Relaxed structures: La2SnO

In La2SnO, every La atom was replaced by Ce, Nd or Lu. Each began in the structure of La2SnO, and the atoms and the lattice relaxed within its symmetry.

La2SnO (P4/nmm), relaxed in PBEsol (VASP):
{"group": "P4/nmm", "origin": 2, "cell": {"a": 4.711, "c": 9.234}, "sites": [["La", "2a", 0.25, 0.75, 0], ["La", "2c", 0.25, 0.25, 0.6617], ["O", "2c", 0.25, 0.25, 0.9163], ["Sn", "2c", 0.25, 0.25, 0.2922]]}

Lu2SnO (P4/nmm), held on the lattice of La2SnO, relaxed in PBEsol (VASP):
{"group": "P4/nmm", "origin": 2, "cell": {"a": 4.711, "c": 9.234}, "sites": [["Lu", "2a", 0.25, 0.75, 0], ["Lu", "2c", 0.25, 0.25, 0.6981], ["O", "2c", 0.25, 0.25, 0.9358], ["Sn", "2c", 0.25, 0.25, 0.2874]]}
